Relaxed structures from a DFT study of the Σ9 (111)/(-1-15)[1-10] asymmetric tilt grain boundary in fcc Cu

They can include metastable forms and reference structures, such as a clean host or a free molecule. Learned potentials proposed many of the starting structures, and made any amorphous part.

One form of the boundary (Cu39), relaxed in r2SCAN:
39
Lattice="2.5284 0 0 1.2642 6.5689 0.0004 2.5284 -0.0076 26.8641" pbc="T T T"
Cu 1.896 1.097 0
Cu 0.632 3.284 0
Cu 1.896 5.474 0
Cu 0.632 0.366 2.063
Cu 1.896 2.556 2.063
Cu 3.16 4.746 2.063
Cu 3.16 1.829 4.132
Cu 1.896 4.019 4.132
Cu 3.16 6.209 4.132
Cu 3.16 0.366 6.201
Cu 1.896 2.556 6.201
Cu 3.16 4.746 6.201
Cu 1.896 1.094 8.264
Cu 3.16 3.284 8.264
Cu 1.896 5.474 8.264
Cu 3.16 1.823 10.328
Cu 1.896 4.012 10.328
Cu 3.16 6.202 10.328
Cu 3.16 0.361 12.395
Cu 1.896 2.551 12.395
Cu 3.16 4.741 12.395
Cu 3.16 1.822 14.469
Cu 4.425 4.012 14.469
Cu 3.16 6.202 14.469
Cu 3.16 0.361 16.537
Cu 4.425 2.551 16.537
Cu 3.16 4.74 16.537
Cu 4.425 1.089 18.6
Cu 3.16 3.279 18.6
Cu 4.425 5.469 18.6
Cu 3.16 1.817 20.663
Cu 4.425 4.007 20.663
Cu 3.16 6.197 20.663
Cu 3.16 0.355 22.732
Cu 4.425 2.544 22.732
Cu 3.16 4.734 22.732
Cu 3.16 1.817 24.801
Cu 4.425 4.007 24.801
Cu 5.689 6.197 24.801

The boundary's supercell (Cu216), relaxed in r2SCAN:
216
Lattice="7.5851 0 0 0 13.1378 0 0 6.1468 25.0538" pbc="T T T"
Cu 1.895 6.207 1.037
Cu 4.424 6.207 1.038
Cu 6.953 6.207 1.038
Cu 0.631 8.407 0.972
Cu 3.16 8.407 0.972
Cu 5.688 8.407 0.972
Cu 1.897 10.584 0.989
Cu 4.424 10.583 0.99
Cu 6.953 10.584 0.989
Cu 0.632 12.778 1.011
Cu 3.16 12.779 1.012
Cu 5.689 12.778 1.011
Cu 1.895 1.826 1.072
Cu 4.424 1.825 1.072
Cu 6.953 1.826 1.072
Cu 0.632 3.994 1.11
Cu 3.16 3.994 1.109
Cu 5.689 3.994 1.109
Cu 1.896 7.699 3.048
Cu 4.424 7.699 3.049
Cu 6.953 7.7 3.048
Cu 1.896 12.059 3.021
Cu 4.423 12.058 3.021
Cu 6.953 12.058 3.021
Cu 0.631 1.112 3.117
Cu 3.159 1.112 3.117
Cu 5.688 1.112 3.117
Cu 0.631 5.477 3.096
Cu 3.159 5.478 3.094
Cu 5.689 5.477 3.095
Cu 0.632 9.848 3.065
Cu 3.161 9.848 3.066
Cu 5.688 9.848 3.066
Cu 1.895 3.244 3.228
Cu 4.423 3.244 3.228
Cu 6.952 3.244 3.228
Cu 0.632 11.348 5.022
Cu 3.161 11.347 5.022
Cu 5.688 11.347 5.022
Cu 1.896 4.739 5.136
Cu 4.424 4.738 5.136
Cu 6.953 4.738 5.137
Cu 0.632 7.02 5.075
Cu 3.16 7.02 5.074
Cu 5.689 7.02 5.074
Cu 1.896 13.527 5.112
Cu 4.422 13.525 5.112
Cu 6.951 13.526 5.112
Cu 1.896 9.237 5.245
Cu 4.425 9.237 5.244
Cu 6.953 9.236 5.245
Cu 0.632 2.582 5.531
Cu 3.16 2.583 5.531
Cu 5.688 2.582 5.53
Cu 0.631 5.559 7.035
Cu 3.16 5.558 7.036
Cu 5.688 5.559 7.035
Cu 1.896 11.871 7.016
Cu 4.424 11.871 7.016
Cu 6.952 11.87 7.017
Cu 1.896 7.729 7.148
Cu 4.424 7.73 7.148
Cu 6.952 7.729 7.148
Cu 1.897 14.37 7.36
Cu 4.424 14.371 7.359
Cu 6.954 14.37 7.36
Cu 0.631 9.854 7.676
Cu 3.16 9.853 7.674
Cu 5.687 9.854 7.675
Cu 1.896 3.614 7.84
Cu 4.424 3.615 7.845
Cu 6.952 3.615 7.842
Cu 0.632 12.76 8.864
Cu 3.16 12.761 8.864
Cu 5.688 12.761 8.864
Cu 1.896 6.117 9.012
Cu 4.424 6.118 9.012
Cu 6.952 6.117 9.011
Cu 0.633 15.145 9.405
Cu 3.16 15.145 9.405
Cu 5.689 15.145 9.406
Cu 1.895 8.517 9.456
Cu 4.424 8.518 9.456
Cu 6.952 8.518 9.456
Cu 1.896 10.905 9.888
Cu 4.426 10.906 9.886
Cu 6.953 10.906 9.889
Cu 0.632 4.337 10.076
Cu 3.16 4.338 10.076
Cu 5.688 4.338 10.077
Cu 1.896 13.444 10.858
Cu 4.425 13.444 10.859
Cu 6.953 13.443 10.858
Cu 0.631 6.892 10.97
Cu 3.16 6.892 10.971
Cu 5.689 6.892 10.971
Cu 0.631 9.29 11.49
Cu 3.16 9.291 11.49
Cu 5.689 9.291 11.489
Cu 1.897 15.837 11.499
Cu 4.424 15.837 11.5
Cu 6.953 15.837 11.499
Cu 0.632 11.661 12.035
Cu 3.161 11.661 12.034
Cu 5.69 11.661 12.034
Cu 1.896 5.119 12.146
Cu 4.424 5.119 12.147
Cu 6.953 5.12 12.147
Cu 0.632 14.165 12.907
Cu 3.161 14.165 12.907
Cu 5.689 14.165 12.908
Cu 1.895 7.624 13.02
Cu 4.424 7.624 13.02
Cu 6.953 7.624 13.019
Cu 0.632 3.448 13.555
Cu 3.161 3.447 13.554
Cu 5.688 3.448 13.555
Cu 1.896 9.994 13.565
Cu 4.426 9.994 13.564
Cu 6.954 9.994 13.564
Cu 1.896 12.392 14.083
Cu 4.425 12.392 14.083
Cu 6.954 12.392 14.083
Cu 0.632 5.841 14.195
Cu 3.16 5.841 14.195
Cu 5.689 5.841 14.196
Cu 1.897 14.947 14.977
Cu 4.425 14.947 14.978
Cu 6.953 14.948 14.978
Cu 0.632 8.379 15.165
Cu 3.16 8.379 15.168
Cu 5.689 8.379 15.166
Cu 1.896 4.139 15.648
Cu 4.425 4.139 15.648
Cu 6.952 4.139 15.649
Cu 0.633 10.767 15.598
Cu 3.161 10.767 15.597
Cu 5.69 10.768 15.598
Cu 0.633 13.168 16.042
Cu 3.161 13.167 16.041
Cu 5.689 13.168 16.042
Cu 1.897 6.524 16.19
Cu 4.425 6.524 16.189
Cu 6.953 6.524 16.189
Cu 0.633 15.67 17.212
Cu 3.161 15.67 17.209
Cu 5.689 15.671 17.214
Cu 1.898 9.43 17.378
Cu 4.425 9.431 17.38
Cu 6.954 9.431 17.378
Cu 0.631 4.914 17.694
Cu 3.161 4.914 17.695
Cu 5.688 4.915 17.694
Cu 0.633 11.555 17.906
Cu 3.161 11.555 17.906
Cu 5.689 11.556 17.906
Cu 0.633 7.414 18.037
Cu 3.161 7.414 18.038
Cu 5.689 7.414 18.038
Cu 1.897 13.726 18.019
Cu 4.425 13.726 18.018
Cu 6.954 13.726 18.019
Cu 1.897 16.702 19.524
Cu 4.426 16.701 19.523
Cu 6.954 16.702 19.522
Cu 0.632 10.048 19.809
Cu 3.16 10.047 19.81
Cu 5.689 10.048 19.809
Cu 0.634 5.758 19.941
Cu 3.163 5.759 19.942
Cu 5.689 5.757 19.942
Cu 0.632 14.546 19.917
Cu 3.161 14.546 19.918
Cu 5.689 14.545 19.918
Cu 1.897 7.937 20.031
Cu 4.425 7.937 20.032
Cu 6.954 7.937 20.032
Cu 1.896 12.264 19.98
Cu 4.425 12.264 19.98
Cu 6.953 12.264 19.979
Cu 0.633 16.041 21.826
Cu 3.162 16.041 21.826
Cu 5.691 16.04 21.826
Cu 1.898 18.173 21.936
Cu 4.426 18.173 21.937
Cu 6.954 18.172 21.937
Cu 0.632 7.226 22.033
Cu 3.162 7.227 22.033
Cu 5.689 7.226 22.033
Cu 1.897 9.436 21.988
Cu 4.424 9.437 21.988
Cu 6.953 9.436 21.989
Cu 0.632 11.585 22.006
Cu 3.161 11.585 22.005
Cu 5.689 11.586 22.006
Cu 1.896 13.807 21.958
Cu 4.426 13.807 21.96
Cu 6.954 13.807 21.958
Cu 1.896 15.29 23.944
Cu 4.425 15.291 23.945
Cu 6.953 15.29 23.944
Cu 1.896 6.507 24.042
Cu 4.425 6.506 24.042
Cu 6.953 6.506 24.043
Cu 0.632 13.077 24.016
Cu 3.161 13.077 24.016
Cu 5.69 13.078 24.017
Cu 0.632 17.459 23.982
Cu 3.161 17.46 23.982
Cu 5.69 17.459 23.982
Cu 0.632 8.701 24.064
Cu 3.161 8.701 24.063
Cu 5.688 8.701 24.065
Cu 1.897 10.877 24.082
Cu 4.425 10.877 24.082
Cu 6.954 10.878 24.082
